Relaxed structures: P-1 HfZrO4(001) [baddeleyite (001)] on P3221 SiO2(10-10)

1 cell of HfZrO4(001) on 1 of SiO2(10-10), with [100] along [1-210]; the film is strained by +3.6% and −4.8% in the plane and +0.0% along its normal. The learned potential PET-MAD placed the film on the substrate, for up to three pairs of terminations. DFT then relaxed up to 6 Å on each side of the interface, with the rest of the substrate held and the rest of the film rigid, and the same atoms of each slab alone.

The interface (8 Hf, 62 O, 15 Si and 8 Zr atoms), relaxed in r2SCAN+rVV10:
93
Lattice="4.874 0 0 0 5.3827 0 0 0 56" pbc="T T F"
O 4.473 4.505 6.835
Si 4.843 3.753 8.086
O 4.135 2.419 8.628
O 1.075 4.196 9.182
O 2.128 1.178 9.772
Si 3.595 1.794 10.018
Si 1.16 5.38 10.293
O 4.555 0.599 10.524
O 3.562 2.972 11.12
O 1.696 4.76 11.677
Si 2.619 3.579 12.28
O 1.676 2.396 12.844
O 3.544 4.193 13.445
O 4.529 1.19 14.013
Si 1.132 1.794 14.239
Si 3.569 0 14.539
O 2.092 0.604 14.765
O 1.107 2.984 15.334
O 4.112 4.779 15.931
Si 0.173 3.588 16.5
O 4.112 2.398 17.068
O 1.107 4.193 17.666
O 2.092 1.19 18.234
Si 3.569 1.794 18.46
Si 1.132 0 18.76
O 4.529 0.604 18.986
O 3.544 2.984 19.554
O 1.675 4.779 20.152
Si 2.61 3.588 20.721
O 1.675 2.398 21.289
O 3.544 4.193 21.887
O 4.529 1.19 22.455
Si 1.132 1.794 22.681
Si 3.569 0.004 22.975
O 2.088 0.595 23.185
O 1.088 2.959 23.809
O 4.133 4.787 24.363
Si 0.057 3.503 24.925
O 3.91 2.331 25.343
O 2.192 0.719 26.248
O 0.804 3.925 26.292
Si 3.415 1.661 26.727
Si 1.116 5.275 27.101
O 4.63 0.758 27.375
O 2.888 2.671 27.851
O 1.674 5.052 28.61
Zr 3.035 3.505 29.664
O 0.007 2.683 29.765
Hf 0.726 0.863 30.079
O 3.937 5.238 30.229
O 2.357 1.968 30.944
O 1.758 4.57 31.196
O 0.163 1.261 32.106
Hf 3.199 0.37 32.232
Zr 1.091 3.056 32.541
O 4.217 4.039 32.762
O 2.614 1.881 33.585
O 2.054 4.729 33.792
O 0.411 2.5 34.575
Zr 3.555 3.55 34.794
Hf 1.482 0.854 35.189
O 4.633 5.193 35.414
O 2.993 2.017 36.19
O 2.442 4.598 36.397
O 0.799 1.42 37.168
Hf 3.952 0.376 37.398
Zr 1.88 3.061 37.793
O 0.149 4.11 38.012
O 3.405 1.886 38.8
O 2.848 4.733 39.009
O 1.232 2.512 39.797
Zr 4.377 3.562 40.016
Hf 2.303 0.865 40.411
O 0.581 5.205 40.636
O 3.814 2.029 41.412
O 3.263 4.61 41.619
O 1.621 1.432 42.39
Hf 4.773 0.387 42.62
Zr 2.701 3.072 43.016
O 0.971 4.122 43.234
O 4.19 1.872 44.009
O 3.661 4.731 44.283
O 1.988 2.48 44.965
Zr 0.305 3.577 45.27
Hf 3.072 0.887 45.626
O 1.362 5.181 45.922
O 4.495 2.089 46.585
O 4.036 4.662 47.043
O 2.206 1.621 47.498
Hf 0.689 0.416 47.954
Zr 3.353 3.024 48.228
O 1.747 4.284 48.73
O 4.513 1.679 49.156

The strained slab of P-1 HfZrO4(001) [baddeleyite (001)] alone (8 Hf, 32 O and 8 Zr atoms), relaxed in r2SCAN+rVV10:
48
Lattice="4.874 0 0 0 5.3827 0 0 0 33.6" pbc="T T F"
O 1.752 4.967 6.555
O 4.542 2.364 7.013
Zr 2.906 3.619 7.477
Hf 0.709 0.836 7.765
O 4.06 5.018 8.202
O 2.242 1.966 8.674
O 1.776 4.54 9.118
O 0.048 1.428 9.806
Hf 3.2 0.361 10.082
Zr 1.092 3.052 10.438
O 4.28 4.138 10.731
O 2.616 1.9 11.426
O 2.075 4.758 11.693
O 0.426 2.51 12.471
Zr 3.57 3.56 12.689
Hf 1.497 0.863 13.085
O 4.648 5.203 13.31
O 3.008 2.027 14.086
O 2.457 4.608 14.293
O 0.814 1.43 15.064
Hf 3.967 0.386 15.294
Zr 1.895 3.071 15.689
O 0.164 4.12 15.908
O 3.42 1.896 16.696
O 2.864 4.743 16.905
O 1.247 2.522 17.693
Zr 4.392 3.572 17.911
Hf 2.318 0.875 18.307
O 0.596 5.215 18.532
O 3.829 2.039 19.308
O 3.279 4.62 19.515
O 1.636 1.442 20.286
Hf 4.788 0.398 20.516
Zr 2.716 3.082 20.911
O 0.986 4.132 21.13
O 4.205 1.882 21.904
O 3.676 4.741 22.178
O 2.003 2.49 22.86
Zr 0.32 3.587 23.166
Hf 3.087 0.897 23.522
O 1.377 5.191 23.818
O 4.51 2.099 24.481
O 4.051 4.672 24.939
O 2.221 1.631 25.394
Hf 0.704 0.426 25.85
Zr 3.368 3.034 26.123
O 1.762 4.294 26.626
O 4.528 1.689 27.052

The interface (8 Hf, 62 O, 15 Si and 8 Zr atoms), relaxed in r2SCAN+rVV10:
93
Lattice="4.874 0 0 0 5.3827 0 0 0 56" pbc="T T F"
O 4.473 4.505 6.837
Si 4.843 3.753 8.089
O 4.135 2.419 8.631
O 1.075 4.196 9.184
O 2.128 1.178 9.775
Si 3.595 1.794 10.02
Si 1.16 5.38 10.296
O 4.555 0.599 10.527
O 3.562 2.972 11.123
O 1.696 4.76 11.68
Si 2.619 3.579 12.283
O 1.676 2.396 12.847
O 3.544 4.193 13.448
O 4.529 1.19 14.016
Si 1.132 1.794 14.242
Si 3.569 0 14.542
O 2.092 0.604 14.768
O 1.107 2.984 15.336
O 4.112 4.779 15.934
Si 0.173 3.588 16.502
O 4.112 2.398 17.071
O 1.107 4.193 17.669
O 2.092 1.19 18.237
Si 3.569 1.794 18.463
Si 1.132 0 18.763
O 4.529 0.604 18.989
O 3.544 2.984 19.557
O 1.675 4.779 20.155
Si 2.61 3.588 20.724
O 1.675 2.398 21.292
O 3.544 4.193 21.89
O 4.529 1.19 22.458
Si 1.132 1.794 22.684
Si 3.57 0.004 22.979
O 2.088 0.594 23.186
O 1.089 2.955 23.814
O 4.142 4.787 24.361
Si 0.065 3.51 24.933
O 3.924 2.347 25.381
O 2.294 0.665 26.262
O 0.819 3.941 26.291
Si 3.464 1.66 26.771
Si 1.183 5.267 27.11
O 4.732 0.808 27.41
O 2.875 2.623 27.902
O 1.738 5.019 28.61
O 0.014 2.751 29.743
Hf 3.038 3.553 29.677
Zr 0.743 0.936 30.025
O 3.969 5.278 30.21
O 2.381 2.038 30.934
O 1.794 4.588 31.192
O 0.204 1.323 32.081
Zr 3.242 0.408 32.226
Hf 1.131 3.101 32.544
O 4.264 4.078 32.767
O 2.644 1.945 33.577
O 2.084 4.735 33.785
O 0.422 2.53 34.552
Hf 3.575 3.574 34.782
Zr 1.502 0.89 35.177
O 4.646 5.223 35.396
O 3.028 2.064 36.184
O 2.471 4.6 36.393
O 0.855 1.438 37.181
Zr 4 0.389 37.4
Hf 1.926 3.085 37.795
O 0.204 4.128 38.02
O 3.437 1.921 38.796
O 2.886 4.723 39.003
O 1.244 2.519 39.774
Hf 4.396 3.563 40.004
Zr 2.324 0.878 40.4
O 0.594 5.211 40.618
O 3.849 2.053 41.406
O 3.293 4.588 41.615
O 1.676 1.427 42.403
Zr 4.821 0.377 42.622
Hf 2.747 3.074 43.017
O 1.025 4.116 43.242
O 4.225 1.886 43.999
O 3.699 4.687 44.281
O 2.005 2.47 44.946
Hf 0.327 3.554 45.26
Zr 3.079 0.871 45.616
O 1.391 5.136 45.93
O 4.507 2.09 46.572
O 4.085 4.615 47.056
O 2.215 1.617 47.493
Zr 0.731 0.379 48.003
Hf 3.387 2.999 48.2
O 1.833 4.262 48.761
O 4.545 1.69 49.159

The strained slab of P-1 HfZrO4(001) [baddeleyite (001)] alone (8 Hf, 32 O and 8 Zr atoms), relaxed in r2SCAN+rVV10:
48
Lattice="4.874 0 0 0 5.3827 0 0 0 33.6" pbc="T T F"
O 1.789 4.985 6.542
O 4.521 2.419 6.983
Hf 2.933 3.674 7.505
Zr 0.733 0.899 7.711
O 4.107 5.055 8.201
O 2.261 2.039 8.659
O 1.819 4.565 9.121
O 0.081 1.502 9.792
Zr 3.249 0.41 10.084
Hf 1.128 3.103 10.443
O 4.324 4.181 10.742
O 2.643 1.975 11.423
O 2.106 4.773 11.694
O 0.434 2.545 12.453
Hf 3.587 3.59 12.683
Zr 1.515 0.905 13.078
O 4.659 5.238 13.296
O 3.04 2.079 14.085
O 2.484 4.615 14.294
O 0.867 1.454 15.082
Zr 4.012 0.404 15.3
Hf 1.938 3.1 15.695
O 0.216 4.143 15.921
O 3.45 1.936 16.697
O 2.899 4.738 16.904
O 1.256 2.534 17.675
Hf 4.409 3.578 17.905
Zr 2.336 0.893 18.3
O 0.606 5.227 18.518
O 3.861 2.068 19.307
O 3.305 4.604 19.516
O 1.689 1.442 20.304
Zr 4.833 0.392 20.522
Hf 2.76 3.089 20.918
O 1.037 4.132 21.143
O 4.237 1.901 21.9
O 3.711 4.702 22.182
O 2.018 2.485 22.847
Hf 0.339 3.569 23.16
Zr 3.092 0.886 23.516
O 1.404 5.151 23.83
O 4.52 2.105 24.472
O 4.098 4.63 24.956
O 2.227 1.633 25.394
Zr 0.743 0.394 25.904
Hf 3.399 3.015 26.101
O 1.846 4.277 26.661
O 4.557 1.705 27.06

The interface (8 Hf, 62 O, 15 Si and 8 Zr atoms), relaxed in r2SCAN+rVV10:
93
Lattice="4.874 0 0 0 5.3827 0 0 0 56" pbc="T T F"
O 0.984 3.945 7.206
O 2.753 0.761 7.445
Si 1.468 5.165 7.995
Si 3.839 1.584 8.213
O 0.406 1.032 8.302
O 3.558 2.802 9.158
O 1.97 4.863 9.56
Si 2.636 3.586 10.255
O 1.626 2.469 10.83
O 3.572 4.16 11.441
O 4.532 1.18 11.964
Si 1.129 1.802 12.209
Si 3.569 0 12.51
O 2.092 0.604 12.736
O 1.107 2.984 13.304
O 4.112 4.779 13.902
Si 0.173 3.588 14.471
O 4.112 2.398 15.039
O 1.107 4.193 15.637
O 2.092 1.19 16.205
Si 3.569 1.794 16.431
Si 1.132 0 16.731
O 4.529 0.604 16.957
O 3.544 2.984 17.525
O 1.675 4.779 18.123
Si 2.61 3.588 18.692
O 1.675 2.398 19.26
O 3.544 4.193 19.858
O 4.529 1.19 20.426
Si 1.132 1.794 20.652
Si 3.569 0 20.952
O 2.092 0.604 21.178
O 1.107 2.984 21.746
O 4.082 4.752 22.345
Si 0.154 3.57 22.907
O 4.139 2.317 23.438
O 1.059 4.209 24.08
O 2.207 1.085 24.815
Si 3.641 1.817 24.894
Si 1.147 5.322 25.248
O 4.641 0.719 25.524
O 3.604 3.187 25.773
O 1.517 4.537 26.631
Si 2.77 3.592 27.108
O 2.56 2.2 27.89
O 3.503 4.559 28.197
Zr 2.093 0.742 29.272
O 0.272 1.567 29.307
Hf 4.321 3.328 29.71
O 1.123 4.361 29.826
O 2.726 2.214 30.65
O 3.295 5.045 30.82
O 0.032 2.94 31.729
Hf 1.843 3.861 31.856
Zr 3.938 1.165 32.215
O 0.82 0.178 32.412
O 2.421 2.361 33.246
O 2.987 4.887 33.436
O 4.625 1.73 34.226
Zr 1.48 0.68 34.445
Hf 3.554 3.377 34.84
O 0.402 4.42 35.065
O 2.042 2.213 35.841
O 2.593 5.014 36.049
O 4.236 2.81 36.819
Hf 1.083 3.854 37.05
Zr 3.156 1.169 37.445
O 0.012 0.12 37.663
O 1.631 2.344 38.452
O 2.187 4.88 38.661
O 3.803 1.718 39.448
Zr 0.659 0.668 39.667
Hf 2.732 3.365 40.062
O 4.455 4.408 40.288
O 1.221 2.201 41.063
O 1.772 5.003 41.271
O 3.415 2.798 42.041
Hf 0.262 3.843 42.272
Zr 2.335 1.158 42.667
O 4.065 0.108 42.885
O 0.845 2.358 43.66
O 1.374 4.882 43.934
O 3.048 1.75 44.616
Zr 4.731 0.653 44.921
Hf 1.963 3.343 45.278
O 3.674 4.432 45.574
O 0.541 2.141 46.237
O 0.999 4.95 46.695
O 2.83 2.609 47.15
Hf 4.347 3.814 47.605
Zr 1.682 1.206 47.879
O 3.288 5.329 48.381
O 0.523 2.551 48.808
